Relaxed surfaces of ZnSnN2 (Pna21)

Miller indices refer to the conventional cell with roughly a = 5.8 Å, b = 6.7 Å, c = 5.5 Å. A slab's termination, or an adsorbate's site, needn't be the most stable one. Unless it was free, the lattice is the bulk crystal's, which may come from another functional.

A (120) slab (32 N, 16 Sn and 16 Zn atoms), relaxed in r2SCAN:
64
Lattice="5.4778 0 0 0 13.5011 0 0 0 24.0368" pbc="T T F"
N 2.001 10.099 7.136
N 2.094 3.379 7.239
N 2.015 13.481 7.169
Sn 0.163 6.823 7.308
N 2.116 6.766 7.266
Sn 0.128 3.409 7.433
Zn 0.145 10.146 7.458
Zn 0.129 13.474 7.497
Zn 2.719 8.513 7.973
Sn 2.688 11.742 8.022
Sn 2.717 1.617 8.081
N 4.79 1.684 8.116
Zn 2.727 5.102 8.055
N 4.748 5.11 8.109
N 4.741 8.468 8.131
N 4.766 11.829 8.149
Zn 0.02 1.676 10.143
N 2.057 1.679 10.075
Zn 0.008 5.092 10.134
N 2.042 5.05 10.062
N 2.059 8.459 10.081
Sn 5.473 8.478 10.116
N 2.066 11.834 10.076
Sn 5.476 11.836 10.126
Sn 2.738 3.363 11.022
N 4.82 3.395 11.033
Sn 2.715 6.752 11.005
N 4.793 6.758 11.041
Zn 2.704 10.158 11.016
Zn 2.719 13.498 11.029
N 4.776 0.037 11.058
N 4.755 10.147 11.068
N 2.054 0.019 12.996
Sn 5.454 0.026 13.032
N 2.081 3.382 13.004
Sn 5.477 3.415 13.015
N 2.037 6.74 12.978
Zn 5.458 6.781 13.008
N 2.016 10.131 12.969
Zn 5.443 10.121 13.021
Zn 2.747 1.685 13.903
Zn 2.759 5.101 13.894
Sn 2.737 8.442 13.911
Sn 2.734 11.801 13.921
N 4.781 1.728 13.975
N 4.796 5.099 13.961
N 4.805 8.445 13.961
N 4.797 11.82 13.956
N 2.009 1.667 15.928
N 2.051 5.094 15.92
N 2.028 8.45 15.887
N 2.003 11.811 15.906
Zn 5.466 1.676 15.981
Sn 5.456 5.16 15.955
Sn 5.427 8.537 16.015
Zn 5.458 11.766 16.064
Zn 2.868 6.804 16.539
Sn 2.866 3.368 16.604
Zn 2.884 10.132 16.579
Sn 2.902 13.456 16.729
N 4.855 0.012 16.77
N 4.833 3.398 16.798
N 4.754 6.798 16.868
N 4.74 10.18 16.901

A (100) slab (16 N, 8 Sn and 8 Zn atoms), relaxed in r2SCAN:
32
Lattice="5.4778 0 0 0 6.737 0 0 0 24.0854" pbc="T T F"
N 4.761 0.797 7.162
Sn 2.837 4.222 7.341
N 4.814 4.234 7.271
Zn 2.906 0.839 7.502
Zn 5.454 5.957 8.043
Sn 5.436 2.441 8.062
N 2.035 2.521 8.117
N 2.009 5.906 8.144
Zn 2.76 2.536 10.146
N 4.797 2.547 10.09
Sn 2.743 5.893 10.125
N 4.807 5.882 10.119
Zn 5.466 4.203 11.033
N 2.061 0.861 11.054
Sn 5.458 0.856 11.061
N 2.043 4.201 11.063
N 4.781 0.832 13.022
Sn 2.72 4.225 13.024
N 4.8 4.23 13.031
Zn 2.727 0.834 13.053
Zn 0.021 5.904 13.939
Sn 0.004 2.525 13.961
N 2.068 2.513 13.967
N 2.058 5.916 13.996
N 4.748 2.538 15.941
Zn 2.716 2.589 16.043
Sn 2.697 5.809 16.023
N 4.774 5.89 15.969
Zn 0.167 4.207 16.584
Sn 0.098 0.853 16.745
N 2.075 0.866 16.814
N 2.022 4.166 16.923

A (120) slab (48 N, 24 Sn and 24 Zn atoms), relaxed in r2SCAN with the first 32 atoms held:
96
Lattice="5.4778 0 0 0 13.5011 0 0 0 29.8751" pbc="T T F"
Sn 0.004 0.04 13.006
N 2.08 0.012 12.985
Sn 0.004 3.415 13.005
N 2.08 3.384 12.992
N 2.055 6.748 12.985
Zn 0.002 6.764 12.99
Zn 0.002 10.139 12.99
N 2.055 10.127 12.978
Zn 2.74 1.708 13.966
N 4.794 1.72 13.978
Zn 2.74 5.083 13.966
N 4.794 5.1 13.971
Sn 2.743 8.432 13.951
N 4.819 8.463 13.964
Sn 2.743 11.808 13.95
N 4.819 11.835 13.971
Zn 0.002 1.708 15.909
N 2.055 1.695 15.897
Sn 0.004 5.109 15.925
N 2.08 5.082 15.905
Sn 0.004 8.485 15.924
N 2.08 8.454 15.911
Zn 0.002 11.834 15.909
N 2.055 11.817 15.904
Sn 2.743 0.001 16.87
N 4.819 0.032 16.884
Sn 2.743 3.376 16.869
N 4.819 3.403 16.89
Zn 2.74 6.778 16.885
N 4.794 6.79 16.897
Zn 2.74 10.153 16.885
N 4.794 10.169 16.89
N 2.014 10.095 7.126
N 2.106 3.381 7.237
N 2.027 13.479 7.161
Sn 0.171 6.822 7.305
N 2.124 6.766 7.269
Sn 0.14 3.411 7.435
Zn 0.159 10.143 7.449
Zn 0.141 13.475 7.487
Zn 2.73 8.513 7.974
Sn 2.7 11.739 8.013
Sn 2.727 1.616 8.078
N 4.8 1.682 8.111
Zn 2.736 5.103 8.06
N 4.758 5.111 8.11
N 4.753 8.468 8.133
N 4.779 11.827 8.14
Zn 0.03 1.678 10.135
N 2.066 1.677 10.069
Zn 0.019 5.093 10.135
N 2.053 5.055 10.062
Sn 0.012 8.477 10.113
N 2.075 8.459 10.079
Sn 0.017 11.835 10.111
N 2.083 11.829 10.067
N 4.787 0.031 11.05
Sn 2.738 3.362 11.025
N 4.821 3.394 11.029
Sn 2.724 6.754 11.017
N 4.805 6.763 11.046
Zn 2.718 10.158 11.025
Zn 2.728 13.495 11.03
N 4.774 10.151 11.067
N 2.082 0.022 18.846
Sn 5.476 0.054 18.85
N 2.048 3.385 18.825
Zn 5.467 3.422 18.845
N 2.035 6.766 18.808
N 2.066 10.154 18.829
Zn 5.457 6.759 18.851
Sn 5.463 10.163 18.858
Zn 2.769 1.738 19.741
Zn 2.758 11.824 19.741
N 4.805 1.739 19.806
Sn 2.756 5.082 19.764
N 4.822 5.088 19.809
Sn 2.751 8.44 19.762
N 4.814 8.458 19.796
N 4.791 11.862 19.813
N 2.04 5.09 21.735
N 2.015 8.449 21.742
N 2.061 1.733 21.764
Sn 5.466 1.8 21.797
N 2.019 11.806 21.765
Zn 5.475 11.814 21.815
Sn 5.439 5.178 21.862
Zn 5.469 8.404 21.901
Sn 2.879 0.005 22.44
Zn 2.88 3.442 22.388
Zn 2.898 6.774 22.426
N 4.844 0.035 22.638
Sn 2.91 10.095 22.57
N 4.863 10.151 22.606
N 4.766 3.438 22.714
N 4.753 6.822 22.749
